Relaxed point defects in SrAu2S2 (I41/amd)

Each is one defect in a periodic cell, named by the atoms that it adds and removes. Nearby atoms may have rearranged, and its site needn't be the most stable one. Unless it was free, the lattice is the bulk crystal's, which may come from another functional.

One S vacancy (Au20S19Sr10, charge +2), loosely relaxed in r2SCAN+rVV10:
49
Lattice="9.2084 3.0695 -6.2948 -3.0695 9.2084 -6.2948 9.2084 3.0695 6.2948" pbc="T T T"
Sr 6.201 10.817 -10.991
Au 7.601 7.778 -9.299
Sr 3.039 10.808 -7.906
Sr 9.291 10.804 -7.929
S 6.171 11.368 -7.694
S 9.204 7.763 -7.627
Au 6.137 6.309 -6.471
Au 6.17 9.316 -6.479
Au 0 9.083 -6.372
Au 12.26 9.258 -6.311
Au 12.361 12.349 -6.329
Au 6.181 11.844 -5.302
S 3.123 10.855 -4.95
S 2.924 4.569 -4.917
S 9.225 4.654 -4.854
S 9.273 10.812 -4.907
S 0.001 7.53 -4.668
Sr 3.064 7.682 -4.73
S 6.117 7.786 -4.677
Sr 9.16 7.693 -4.582
S 12.184 7.719 -4.584
S 12.365 13.902 -4.609
Au 10.905 4.619 -3.258
Au 7.534 4.658 -3.269
Au 1.428 4.547 -3.152
Au 4.476 4.623 -3.223
Au 1.657 10.765 -3.183
Au 4.631 10.984 -3.196
Au 7.734 10.964 -3.184
Au 10.722 10.744 -3.112
Au 13.809 10.861 -3.06
S 15.372 7.733 -1.812
S 3.051 1.521 -1.719
S 3.139 7.723 -1.746
Sr 6.18 7.717 -1.559
Sr 12.246 7.699 -1.573
S 12.41 4.624 -1.468
S 6.002 4.655 -1.505
S 6.177 10.856 -1.464
S 12.231 10.786 -1.379
S 9.194 7.034 -1.336
Au 9.201 4.683 -0.867
Au 15.404 6.232 -0.052
Au 3.013 3.067 0.008
Au 9.185 8.679 0.288
Sr 5.954 4.695 1.48
Sr 12.443 4.653 1.524
S 6.128 7.751 1.49
Sr 9.215 4.722 4.79

One S vacancy (Au20S19Sr10, charge -2), loosely relaxed in r2SCAN+rVV10:
49
Lattice="9.2084 3.0695 -6.2948 -3.0695 9.2084 -6.2948 9.2084 3.0695 6.2948" pbc="T T T"
Sr 6.187 10.88 -11.064
S 6.164 10.735 -8.114
Sr 9.197 10.696 -7.86
Sr 3.147 10.77 -7.902
S 9.305 7.82 -7.506
Au 6.095 6.217 -6.312
Au 0.022 9.131 -6.312
Au 6.148 9.26 -6.33
Au 12.303 12.351 -6.338
Au 6.532 12.24 -6.204
S 2.989 4.564 -4.863
S 9.202 4.68 -4.891
S 3.097 10.763 -4.943
S 9.352 10.768 -4.855
Sr 3.053 7.627 -4.663
S -0.001 7.578 -4.597
S 6.098 7.744 -4.567
Sr 9.188 7.739 -4.649
S 12.266 7.697 -4.565
S 12.322 13.9 -4.607
Au 1.195 4.421 -3.307
Au 7.634 10.969 -3.311
Au 10.75 4.619 -3.165
Au 7.665 4.657 -3.158
Au 4.64 10.887 -3.231
Au 4.503 4.608 -3.129
Au 10.754 10.718 -3.028
Au 13.804 10.886 -3.029
S 15.283 7.765 -1.766
S 3.115 1.509 -1.707
S 9.206 7.498 -1.707
S 3.098 7.711 -1.74
Sr 12.164 7.666 -1.559
Sr 6.237 7.793 -1.572
S 12.328 4.603 -1.473
S 6.112 4.651 -1.454
S 6.166 10.942 -1.496
S 12.283 10.745 -1.296
Au 3.08 3.086 -0.015
Au 3.041 6.133 -0.044
Au 15.301 6.245 -0.021
Au 9.189 8.956 0.08
S 5.743 7.94 1.294
Sr 6.04 4.625 1.526
Sr 12.391 4.565 1.539
Au 9.342 5.075 1.593
Au 7.836 7.136 2.019
Au 4.643 1.557 3.091
Sr 9.147 4.892 4.666

One S vacancy (Au20S19Sr10, charge +1, atomic moments summing to 0.7 μB), relaxed in r2SCAN+rVV10:
49
Lattice="9.2084 3.0695 -6.2948 -3.0695 9.2084 -6.2948 9.2084 3.0695 6.2948" pbc="T T T"
Sr 6.165 10.789 -10.962
Sr 9.227 10.75 -7.929
Sr 3.094 10.769 -7.909
S 6.161 11.369 -7.811
S 9.183 7.686 -7.713
Au 0.009 9.03 -6.366
Au 12.317 12.321 -6.354
Au 6.133 6.387 -6.343
Au 6.168 9.8 -6.113
S 3.134 10.815 -4.953
S 2.978 4.577 -4.944
S 9.216 4.638 -4.916
S 9.255 10.771 -4.91
Sr 3.068 7.685 -4.758
S -0.009 7.454 -4.682
Sr 9.182 7.675 -4.659
S 6.138 7.968 -4.655
S 12.231 7.711 -4.592
S 12.314 13.847 -4.614
Au 10.894 4.616 -3.305
Au 7.536 4.657 -3.304
Au 1.466 4.521 -3.194
Au 4.522 4.626 -3.246
Au 16.855 10.743 -3.156
Au 1.625 10.753 -3.226
Au 4.64 10.906 -3.183
Au 7.701 10.87 -3.185
Au 10.733 10.711 -3.139
Au 13.799 10.81 -3.141
S 3.099 7.694 -1.774
S 3.094 1.486 -1.693
S 15.338 7.81 -1.693
Sr 6.173 7.699 -1.594
Sr 12.235 7.679 -1.593
S 6.024 4.636 -1.507
S 12.394 4.599 -1.497
S 9.198 6.967 -1.371
S 6.169 10.773 -1.426
S 12.265 10.757 -1.418
Au 9.208 4.549 -0.971
Au 3.053 3.038 0.023
Au 3.049 6.161 -0.042
Au 15.366 6.246 0.008
Au 9.185 8.593 0.276
S 6.107 7.702 1.412
Au 9.235 3.513 1.534
Sr 12.36 4.632 1.538
Sr 6.058 4.656 1.538
Sr 9.218 4.637 4.672

One S vacancy (Au20S19Sr10, charge -1, atomic moments summing to 0.5 μB), relaxed in r2SCAN+rVV10:
49
Lattice="9.2084 3.0695 -6.2948 -3.0695 9.2084 -6.2948 9.2084 3.0695 6.2948" pbc="T T T"
Sr 6.135 10.736 -10.991
S 6.146 10.991 -7.963
Sr 3.114 10.772 -7.907
Sr 9.187 10.768 -7.915
S 9.208 7.767 -7.681
Au 6.116 6.203 -6.365
Au 0.008 9.071 -6.33
Au 6.139 9.421 -6.277
Au 12.3 12.284 -6.349
S 3.064 4.577 -4.942
S 9.203 4.598 -4.889
S 3.087 10.725 -4.924
S 9.229 10.76 -4.907
Sr 3.054 7.641 -4.767
Sr 9.205 7.694 -4.682
S 6.115 7.758 -4.656
S -0.015 7.495 -4.642
S 12.304 7.685 -4.633
S 12.251 13.812 -4.609
Au 1.482 4.501 -3.222
Au 4.542 4.613 -3.169
Au 7.655 4.62 -3.161
Au 10.744 4.597 -3.157
Au 1.558 10.734 -3.191
Au 10.765 10.744 -3.176
Au 4.638 10.814 -3.211
Au 7.677 10.815 -3.194
Au 13.888 10.792 -3.139
S 9.203 7.438 -1.761
S 3.097 7.689 -1.794
S 15.322 7.689 -1.761
S 3.088 1.456 -1.72
Sr 6.232 7.701 -1.629
Sr 12.172 7.67 -1.632
S 6.088 4.628 -1.458
S 12.315 4.613 -1.454
S 6.148 10.811 -1.452
S 12.304 10.767 -1.455
Au 9.226 3.648 -0.102
Au 3.081 6.148 -0.069
Au 3.07 3.039 -0.036
Au 15.324 6.161 -0.026
Au 9.209 8.891 0.02
S 6.136 7.662 1.362
Sr 6.186 4.573 1.522
Sr 12.23 4.584 1.539
Au 9.202 5.589 1.642
Au 7.724 7.586 3.075
Sr 9.196 4.684 4.691

One S vacancy (Au20S19Sr10, charge -3, atomic moments summing to 0.4 μB), relaxed in r2SCAN+rVV10:
49
Lattice="9.2084 3.0695 -6.2948 -3.0695 9.2084 -6.2948 9.2084 3.0695 6.2948" pbc="T T T"
Sr 6.189 10.936 -11.078
S 6.189 10.638 -8.176
Sr 3.188 10.784 -7.887
Sr 9.208 10.719 -7.847
S 9.438 7.881 -7.544
Au 6.204 9.207 -6.354
Au 6.111 6.19 -6.29
Au 0.059 9.091 -6.264
Au 6.196 12.174 -6.295
Au 12.301 12.379 -6.327
S 3.112 4.672 -4.883
S 9.211 4.732 -4.906
S 3.046 10.668 -4.893
S 9.322 10.858 -4.844
Sr 3.066 7.613 -4.659
Sr 9.219 7.796 -4.701
S 0.008 7.531 -4.555
S 6.133 7.738 -4.556
S 12.287 13.925 -4.582
S 12.277 7.739 -4.54
Au 1.11 4.139 -3.55
Au 1.52 10.726 -3.152
Au 4.621 10.852 -3.211
Au 7.649 11.014 -3.25
Au 4.572 4.647 -3.111
Au 10.727 4.646 -3.147
Au 7.71 4.662 -3.133
Au 13.786 10.904 -3.08
Au 10.764 10.766 -3.046
S 15.305 7.763 -1.771
S 9.238 7.541 -1.742
S 3.117 7.732 -1.735
S 3.16 1.498 -1.627
Sr 6.275 7.788 -1.559
Sr 12.194 7.698 -1.535
S 6.148 10.958 -1.481
S 12.265 4.626 -1.418
S 6.159 4.65 -1.424
S 12.3 10.757 -1.313
Au 3.042 6.143 -0.05
Au 3.108 3.092 0.044
Au 15.297 6.24 -0.026
Au 9.219 8.913 0.117
S 5.705 8.051 1.239
Sr 6.052 4.481 1.529
Sr 12.341 4.674 1.607
Au 9.255 4.965 1.557
Au 7.715 7.08 1.974
Sr 9.164 4.946 4.635

One Sr vacancy (Au20S20Sr9, charge -2), relaxed in r2SCAN+rVV10:
49
Lattice="9.2084 3.0695 -6.2948 -3.0695 9.2084 -6.2948 9.2084 3.0695 6.2948" pbc="T T T"
Sr 6.129 10.679 -11
S 6.155 10.743 -7.996
Sr 3.079 10.74 -7.874
S 9.209 7.67 -7.754
Sr 9.224 10.666 -7.774
Au 6.091 6.122 -6.307
Au -0.008 9.214 -6.257
Au 6.077 9.192 -6.284
Au 6.147 12.275 -6.258
Au 12.268 12.272 -6.307
S 9.239 4.443 -4.872
S 3.084 4.635 -4.936
S 3.069 10.747 -4.878
S 9.184 10.913 -4.871
Sr 2.994 7.68 -4.751
S 5.96 7.647 -4.585
S 12.43 7.705 -4.578
S 12.267 13.813 -4.577
S -0.04 7.688 -4.515
Au 7.692 4.544 -3.171
Au 1.517 4.608 -3.215
Au 4.61 4.614 -3.192
Au 4.611 10.731 -3.151
Au 13.81 10.734 -3.197
Au 10.728 10.805 -3.169
Au 10.758 4.55 -3.145
Au 13.807 4.614 -3.148
Au 7.662 10.796 -3.147
S 3.085 7.677 -1.753
S 15.365 7.664 -1.753
S 3.08 1.535 -1.7
Sr 6.226 7.677 -1.681
S 9.225 7.673 -1.698
Sr 12.217 7.664 -1.674
S 6.142 4.604 -1.456
S 12.281 10.736 -1.457
S 12.285 4.6 -1.404
S 6.133 10.738 -1.408
Au 3.131 3.088 0.015
Au 15.36 6.143 -0.01
Au 3.129 6.153 -0.011
Au 9.216 6.16 0.06
Au 9.205 9.19 0.059
S 6.131 7.649 1.355
Sr 6.198 4.603 1.545
Sr 12.275 4.673 1.593
S 9.226 4.595 1.779
Au 7.694 7.667 3.078
Sr 9.211 4.675 4.813

One Au vacancy (Au19S20Sr10, charge -1), relaxed in r2SCAN+rVV10:
49
Lattice="9.2084 3.0695 -6.2948 -3.0695 9.2084 -6.2948 9.2084 3.0695 6.2948" pbc="T T T"
Sr 6.104 10.723 -10.972
S 6.135 10.955 -8.058
Sr 9.09 10.75 -7.889
Sr 3.178 10.754 -7.88
S 9.202 7.686 -7.708
Au 6.137 6.228 -6.305
Au 0.013 9.194 -6.319
Au 6.131 9.453 -6.319
Au 12.249 12.273 -6.314
S 3.071 4.615 -4.874
S 9.206 4.608 -4.889
S 3.063 10.739 -4.887
S 9.201 10.725 -4.888
Sr 3.062 7.684 -4.732
Sr 9.212 7.667 -4.699
S -0.014 7.643 -4.609
S 12.296 7.685 -4.559
S 6.13 7.829 -4.639
S 12.209 13.798 -4.576
Au 1.52 4.607 -3.158
Au 7.674 4.62 -3.152
Au 4.607 10.743 -3.16
Au 7.667 10.724 -3.152
Au 10.732 10.721 -3.153
Au 4.609 4.625 -3.149
Au 10.733 4.603 -3.145
Au 13.82 10.738 -3.145
S 3.131 1.547 -1.727
S 9.21 7.517 -1.663
S 3.043 7.662 -1.744
S 15.353 7.702 -1.693
Sr 6.127 7.678 -1.605
Sr 12.278 7.66 -1.571
S 6.14 4.621 -1.415
S 12.278 4.606 -1.419
S 6.133 10.737 -1.415
S 12.269 10.729 -1.427
Au 3.089 3.073 0.01
Au 9.209 5.893 0.016
Au 3.065 6.138 -0.005
Au 15.326 6.151 0.016
Au 9.203 9.119 0.001
S 6.136 7.659 1.404
Sr 6.249 4.595 1.586
Sr 12.163 4.591 1.576
S 9.205 4.39 1.754
Au 4.599 1.533 3.14
Au 7.669 7.672 3.143
Sr 9.235 4.622 4.669

One interstitial S atom (Au20S21Sr10, charge -2), relaxed in r2SCAN+rVV10:
51
Lattice="9.2084 3.0695 -6.2948 -3.0695 9.2084 -6.2948 9.2084 3.0695 6.2948" pbc="T T T"
Sr 6.142 10.72 -11.016
Au 7.512 7.772 -9.456
Au 4.94 8.014 -8.15
S 6.11 10.877 -8.005
Sr 9.22 10.8 -7.886
Sr 2.935 10.744 -7.849
S 9.019 7.668 -7.691
S 2.539 7.965 -7.304
Au 0.034 8.949 -6.477
Au 6.122 6.11 -6.296
Au 6.113 9.412 -6.179
Au 12.308 12.232 -6.221
S 9.046 10.834 -4.959
S 9.137 4.607 -4.916
S 12.192 7.202 -4.919
S 3.067 10.965 -4.883
S 2.986 4.718 -4.796
Sr 9.235 7.708 -4.747
S 6.132 7.697 -4.612
Sr 3.006 7.853 -4.592
S -0.052 7.705 -4.495
S 12.27 13.799 -4.512
Au 11.175 10.4 -4.181
S 13.346 9.813 -3.663
Au 7.612 4.619 -3.186
Au 10.676 4.613 -3.186
Au 13.791 4.689 -3.183
Au 4.593 10.839 -3.167
Au 1.434 4.632 -3.051
Au 4.524 4.632 -3.071
Au 7.68 10.718 -3.122
S 2.965 1.137 -2.068
S 9.293 7.723 -1.822
S 15.358 7.596 -1.698
S 3.116 7.653 -1.669
Sr 6.218 7.684 -1.69
Sr 12.238 8.11 -1.597
S 12.237 4.677 -1.49
S 6.136 4.608 -1.41
S 6.098 10.718 -1.43
Au 2.924 2.67 -0.359
Au 3.004 5.771 -0.304
Au 9.276 6.189 -0.076
Au 15.363 6.083 0.029
Au 9.181 3.157 0.066
Au 9.06 9.13 0.083
S 6.613 7.895 1.018
Sr 12.259 4.746 1.421
Sr 6.042 4.875 1.558
S 9.177 4.747 1.733
Sr 9.21 4.571 4.696

One interstitial S atom (Au20S21Sr10, charge -1, atomic moments summing to 0.7 μB), relaxed in r2SCAN+rVV10:
51
Lattice="9.2084 3.0695 -6.2948 -3.0695 9.2084 -6.2948 9.2084 3.0695 6.2948" pbc="T T T"
Sr 6.141 10.787 -11.029
Au 4.979 7.913 -8.229
S 6.127 10.892 -8.018
Sr 9.239 10.841 -7.893
Sr 2.985 10.823 -7.84
S 8.977 7.705 -7.696
S 2.7 7.975 -7.374
Au 0.054 8.975 -6.452
Au 6.115 6.083 -6.262
Au 6.111 9.375 -6.252
Au 12.308 12.225 -6.21
S 12.169 7.197 -4.965
S 9.011 10.835 -4.98
S 9.157 4.635 -4.928
S 3.076 10.936 -4.868
S 2.973 4.694 -4.761
Sr 9.213 7.724 -4.74
S 6.121 7.718 -4.622
Sr 3.039 7.835 -4.594
S -0.011 7.687 -4.522
S 12.282 13.778 -4.492
Au 11.137 10.389 -4.212
S 13.22 9.631 -3.584
Au 7.629 4.642 -3.198
Au 10.696 4.642 -3.205
Au 13.796 4.706 -3.171
Au 16.697 10.849 -3.173
Au 1.39 4.637 -3.054
Au 7.679 10.738 -3.119
Au 4.593 10.844 -3.139
Au 4.511 4.639 -3.035
S 3.034 1.096 -2.061
S 9.252 7.71 -1.798
S 15.368 7.582 -1.676
S 3.101 7.676 -1.681
Sr 6.184 7.743 -1.669
S 12.231 4.709 -1.482
Sr 12.215 7.915 -1.516
S 6.163 4.669 -1.418
S 6.117 10.764 -1.414
Au 2.97 2.735 -0.465
Au 2.977 5.786 -0.332
Au 9.232 6.186 -0.046
Au 9.172 3.158 0.057
Au 15.377 6.075 0.06
Au 9.137 9.145 0.057
S 6.46 7.921 1.086
Sr 12.277 4.712 1.438
Sr 6.048 4.851 1.559
S 9.167 4.727 1.744
Sr 9.223 4.601 4.693

One interstitial S atom (Au20S21Sr10, charge -3, atomic moments summing to 0.5 μB), relaxed in r2SCAN+rVV10:
51
Lattice="9.2084 3.0695 -6.2948 -3.0695 9.2084 -6.2948 9.2084 3.0695 6.2948" pbc="T T T"
Sr 6.181 10.727 -11.006
Au 7.385 7.805 -9.352
Au 4.859 7.911 -8.073
S 6.133 11.02 -8.011
Sr 2.995 10.686 -7.851
Sr 9.204 10.777 -7.891
S 9.039 7.648 -7.708
S 2.409 7.92 -7.36
Au 0.008 8.912 -6.482
Au 6.154 6.149 -6.224
Au 6.082 9.452 -6.244
Au 12.309 12.245 -6.242
S 12.204 7.217 -5.053
S 9.026 10.854 -4.98
S 9.17 4.625 -4.886
S 3.06 10.977 -4.904
S 3.008 4.729 -4.812
Sr 9.25 7.729 -4.76
Sr 3.105 7.859 -4.683
S 6.212 7.792 -4.577
S -0.015 7.68 -4.492
S 12.291 13.769 -4.496
Au 11.16 10.375 -4.25
S 13.287 9.724 -3.648
Au 7.604 4.637 -3.189
Au 10.708 4.623 -3.161
Au 13.811 4.716 -3.184
Au 4.602 10.849 -3.194
Au 1.458 4.619 -3.054
Au 4.542 4.628 -3.081
Au 7.673 10.706 -3.126
S 9.266 7.674 -1.812
S 3.088 7.726 -1.74
Sr 6.186 7.656 -1.664
S 15.363 7.62 -1.629
Sr 12.21 8.07 -1.582
S 12.281 4.686 -1.473
S 6.135 4.581 -1.4
S 6.085 10.694 -1.433
Au 2.935 2.656 -0.458
Au 2.994 5.813 -0.413
Au 9.267 6.184 -0.027
Au 9.197 3.209 0.119
Au 15.389 6.1 0.086
Au 9.062 9.083 0.105
S 6.577 7.9 1.052
Sr 12.256 4.754 1.431
Sr 6.037 4.886 1.583
S 9.176 4.779 1.811
S 12.18 4.133 4.195
Sr 9.224 4.551 4.74

One interstitial Sr atom (Au20S20Sr11, charge +2), relaxed in r2SCAN+rVV10:
51
Lattice="9.2084 3.0695 -6.2948 -3.0695 9.2084 -6.2948 9.2084 3.0695 6.2948" pbc="T T T"
Sr 6.119 10.776 -11.044
S 6.118 10.824 -8.061
Sr 9.152 10.76 -7.91
S 9.149 7.68 -7.772
Sr 3.072 10.769 -7.849
Au 12.255 12.871 -7.094
Au 6.111 9.255 -6.354
Au 6.107 6.163 -6.321
Au -0.008 9.195 -6.311
S 3.101 4.594 -4.853
S 9.193 4.608 -4.938
S 9.29 10.733 -4.894
S 3.013 10.759 -4.854
Sr 9.17 7.645 -4.75
Sr 12.244 10.741 -4.771
Sr 3.044 7.674 -4.716
S -0.043 7.627 -4.606
S 6.117 7.727 -4.608
S 12.262 7.786 -4.562
S 12.234 13.703 -4.564
Au 7.617 10.735 -3.285
Au 7.651 4.605 -3.222
Au 10.74 4.606 -3.225
Au 1.531 4.613 -3.149
Au 4.65 4.604 -3.124
Au 13.745 4.603 -3.122
Au 4.582 10.738 -3.149
Au 10.168 10.732 -2.4
Au 14.332 10.755 -2.44
S 9.203 7.59 -1.763
S 3.053 7.668 -1.767
S 3.066 1.58 -1.684
S 15.331 7.628 -1.685
Sr 12.244 7.641 -1.553
Sr 6.156 7.652 -1.614
S 6.166 10.735 -1.47
S 6.211 4.606 -1.405
S 12.179 4.595 -1.408
S 12.261 10.738 -1.367
Au 3.087 5.536 -0.796
Au 9.188 3.062 0.046
Au 9.19 6.147 0.049
Au 9.193 9.156 -0.049
Au 3.061 3.015 0.149
Au 15.318 6.186 0.14
S 6.009 7.688 1.408
Sr 6.142 4.596 1.585
Sr 12.223 4.617 1.585
S 9.181 4.604 1.764
Au 7.701 7.682 3.003
Sr 9.193 4.605 4.709

One interstitial Sr atom (Au20S20Sr11, charge +1, atomic moments summing to 0.6 μB), relaxed in r2SCAN+rVV10:
51
Lattice="9.2084 3.0695 -6.2948 -3.0695 9.2084 -6.2948 9.2084 3.0695 6.2948" pbc="T T T"
Sr 6.071 10.746 -11.082
S 6.132 10.842 -8.065
Sr 9.171 10.776 -7.979
S 9.009 7.667 -7.864
Sr 3.097 10.769 -7.778
Au 12.338 12.936 -7.269
Au 6.138 9.286 -6.332
Au 6.13 6.042 -6.232
Au -0.027 9.309 -6.236
Au 6.124 12.264 -6.227
S 9.337 10.713 -5.083
S 9.184 4.606 -4.955
S 3.089 4.564 -4.829
Sr 9.234 7.674 -4.783
S 3.006 10.79 -4.828
Sr 3.049 7.675 -4.726
Sr 12.262 10.747 -4.744
S -0.071 7.634 -4.637
S 6.152 7.719 -4.631
S 12.288 7.824 -4.376
S 12.22 13.673 -4.373
Au 7.732 10.762 -3.414
Au 1.405 4.591 -3.238
Au 7.638 4.6 -3.242
Au 10.721 4.604 -3.235
Au 4.687 10.755 -3.233
Au 4.664 4.588 -3.133
Au 13.7 4.622 -3.14
Au 14.436 10.652 -2.22
Au 10.086 10.83 -2.218
S 9.202 7.565 -1.767
S 3.063 7.675 -1.765
Sr 6.155 7.634 -1.681
S 3.06 1.721 -1.59
S 15.343 7.492 -1.591
S 6.302 10.742 -1.578
Sr 12.232 7.647 -1.483
S 6.223 4.603 -1.399
S 12.146 4.6 -1.402
S 12.261 10.743 -1.392
Au 2.941 5.487 -0.972
Au 9.175 9.127 -0.038
Au 9.19 6.141 0.065
Au 3.035 3.145 0.253
Au 15.347 6.066 0.25
S 5.98 7.708 1.216
Sr 12.261 4.561 1.618
Sr 6.119 4.651 1.621
S 9.187 4.601 1.783
Au 7.586 7.65 2.883
Sr 9.199 4.601 4.709

S in place of one Sr atom (Au20S21Sr9, charge +2), relaxed in r2SCAN+rVV10:
50
Lattice="9.2084 3.0695 -6.2948 -3.0695 9.2084 -6.2948 9.2084 3.0695 6.2948" pbc="T T T"
Sr 6.16 10.715 -11.089
S 6.195 10.611 -8.057
S 9.144 7.718 -8.03
Sr 3.06 10.817 -7.89
Sr 9.306 10.707 -7.832
Au 6.139 6.245 -6.341
Au 6.159 9.147 -6.272
Au -0.004 9.191 -6.296
Au 12.267 12.386 -6.279
Au 6.229 11.925 -6.151
S 3.234 4.771 -4.984
S 3.008 10.915 -4.916
S 11.661 7.724 -4.776
S 9.222 4.541 -4.661
Sr 3.024 7.813 -4.709
S 9.562 7.871 -4.666
S 9.294 9.971 -4.74
S 12.306 13.932 -4.566
S 6.058 7.666 -4.534
S -0.034 7.791 -4.486
Au 1.556 4.667 -3.375
Au 4.637 4.706 -3.155
Au 13.805 4.741 -3.154
Au 13.701 10.761 -3.18
Au 4.584 10.902 -3.213
Au 7.774 10.48 -3.06
Au 10.8 4.616 -2.971
Au 7.659 4.652 -2.961
Au 10.664 10.653 -2.999
S 3.079 1.472 -1.756
S 15.35 7.768 -1.764
S 3.159 7.821 -1.736
Sr 12.247 7.771 -1.653
Sr 6.241 7.752 -1.629
S 6.142 10.887 -1.506
Sr -0.013 1.7 -1.365
S 12.266 10.867 -1.375
S 12.417 4.642 -1.311
S 6.024 4.666 -1.316
S 9.251 7.51 -1.252
Au 9.257 5.229 -0.699
Au 2.871 3.157 -0.202
Au 2.99 6.095 -0.234
Au 15.369 6.262 -0.007
Au 9.176 8.848 0.597
S 5.884 7.649 1.289
S 9.36 4.531 1.597
Sr 6.362 4.707 1.602
Sr 12.39 4.915 1.628
Au 7.595 7.704 2.853

S in place of one Sr atom (Au20S21Sr9, charge -2), relaxed in r2SCAN+rVV10:
50
Lattice="9.2084 3.0695 -6.2948 -3.0695 9.2084 -6.2948 9.2084 3.0695 6.2948" pbc="T T T"
Sr 6.083 10.738 -11.069
S 6.17 10.949 -8.147
Sr 3.092 10.766 -7.882
Sr 9.217 10.663 -7.768
S 9.329 7.656 -7.741
Au 6.056 6.07 -6.679
Au 6.024 9.196 -6.682
Au 12.254 12.238 -6.288
Au 6.165 12.283 -6.268
Au -0.019 9.281 -6.247
S 3.167 4.659 -4.958
S 5.866 7.634 -5.015
S 9.261 4.475 -4.93
S 3.108 10.7 -4.884
S 9.245 10.957 -4.909
Sr 2.852 7.683 -4.707
S 12.461 7.709 -4.581
S 12.247 13.787 -4.561
S -0.105 7.824 -4.448
S 7.623 7.679 -3.945
Au 1.561 4.607 -3.273
Au 4.676 4.636 -3.21
Au 10.745 4.616 -3.17
Au 7.694 4.672 -3.243
Au 1.544 10.737 -3.169
Au 4.666 10.656 -3.178
Au 7.701 10.681 -3.2
Au -1.471 4.599 -3.128
Au 10.714 10.803 -3.147
Au 13.809 10.742 -3.039
S 15.424 7.425 -1.891
S 3.082 7.668 -1.759
S 3.121 1.559 -1.726
Sr 12.248 7.656 -1.687
S 6.193 4.608 -1.464
Sr 6.175 7.673 -1.521
S 9.298 7.683 -1.451
S 12.281 4.612 -1.436
S 6.183 10.714 -1.43
S 12.195 10.736 -1.378
Au 3.176 3.108 -0.004
Au 3.141 6.146 -0.016
Au 15.392 6.057 -0.036
Au 9.211 9.239 0.237
Au 9.259 6.147 0.255
Sr 6.216 4.583 1.485
S 6.12 7.666 1.501
Sr 12.26 4.681 1.573
S 9.228 4.481 1.854
Sr 9.271 4.642 4.798

S in place of one Sr atom (Au20S21Sr9, charge +1, atomic moments summing to 0.8 μB), relaxed in r2SCAN+rVV10:
50
Lattice="9.2084 3.0695 -6.2948 -3.0695 9.2084 -6.2948 9.2084 3.0695 6.2948" pbc="T T T"
Sr 6.171 10.702 -11.063
S 9.141 7.708 -8.045
S 6.193 10.655 -8.043
Sr 3.101 10.817 -7.883
Sr 9.279 10.701 -7.804
Au 6.129 6.208 -6.345
Au 0.005 9.216 -6.27
Au 6.127 9.174 -6.272
Au 12.26 12.344 -6.275
Au 6.262 12.015 -6.153
S 3.235 4.791 -4.99
S 3.013 10.92 -4.904
S 11.62 7.695 -4.782
S 9.208 4.526 -4.672
Sr 3.027 7.824 -4.717
S 9.518 7.841 -4.697
S 9.271 9.941 -4.748
S 6.04 7.657 -4.558
S 12.309 13.893 -4.565
S -0.027 7.851 -4.431
Au 1.532 4.685 -3.413
Au 4.633 4.701 -3.153
Au 13.696 10.74 -3.196
Au 4.594 10.875 -3.203
Au 13.806 4.744 -3.144
Au 7.758 10.463 -3.064
Au 10.77 4.614 -2.964
Au 10.644 10.619 -3.004
Au 7.668 4.636 -2.949
S 3.109 1.457 -1.763
S 15.354 7.73 -1.767
Sr 6.256 7.717 -1.652
Sr 12.242 7.747 -1.658
S 3.151 7.789 -1.739
S 6.142 10.857 -1.484
S 12.258 10.858 -1.395
S 6.02 4.645 -1.311
S 12.4 4.63 -1.314
S 9.249 7.635 -1.298
Au 9.269 5.392 -0.611
Au 2.865 3.135 -0.207
Au 2.966 6.065 -0.237
Au 15.392 6.214 -0.015
Au 9.189 8.989 0.549
S 5.884 7.628 1.275
Sr 6.449 4.701 1.598
Sr 12.395 4.942 1.62
S 9.415 4.53 1.693
Au 7.605 7.689 2.826
Sr 9.199 4.75 4.908

S in place of one Sr atom (Au20S21Sr9, charge -1, atomic moments summing to 0.7 μB), loosely relaxed in r2SCAN+rVV10:
50
Lattice="9.2084 3.0695 -6.2948 -3.0695 9.2084 -6.2948 9.2084 3.0695 6.2948" pbc="T T T"
Sr 6.076 10.757 -11.08
Au 7.766 7.679 -9.328
S 6.132 11.017 -8.164
Sr 3.049 10.763 -7.859
Sr 9.21 10.69 -7.805
S 9.404 7.687 -7.689
Au 6.12 6.268 -6.928
Au 6.085 9.118 -6.88
Au -0.051 9.272 -6.261
Au 12.264 12.275 -6.267
Au 6.17 12.23 -6.217
S 5.842 7.665 -5.074
S 3.169 4.643 -4.97
S 9.262 4.561 -4.906
S 3.124 10.676 -4.888
S 9.239 10.85 -4.927
Sr 2.801 7.657 -4.681
S 12.502 7.701 -4.593
S -0.143 7.805 -4.476
S 12.26 13.816 -4.532
S 7.559 7.675 -3.971
Au 1.579 4.612 -3.266
Au 4.66 4.641 -3.207
Au 10.761 4.626 -3.162
Au 7.698 4.865 -3.247
Au 7.696 10.474 -3.246
Au 1.558 10.724 -3.176
Au 4.665 10.653 -3.171
Au 10.709 10.78 -3.165
Au 13.777 10.742 -3.011
S 15.423 7.413 -1.868
S 3.1 1.548 -1.737
Sr 12.216 7.649 -1.699
S 3.074 7.699 -1.735
S 6.195 4.646 -1.477
S 6.21 10.687 -1.453
S 12.304 4.607 -1.436
S 9.256 7.611 -1.428
Sr 6.123 7.668 -1.415
S 12.148 10.736 -1.359
Au 3.189 3.099 -0.012
Au 15.398 6.117 0.021
Au 3.156 6.165 -0.002
Au 9.169 9.199 0.232
Au 9.273 6.083 0.289
Sr 6.254 4.575 1.501
Sr 12.286 4.641 1.563
S 6.152 7.674 1.585
S 9.278 4.425 1.902
Sr 9.269 4.688 4.817
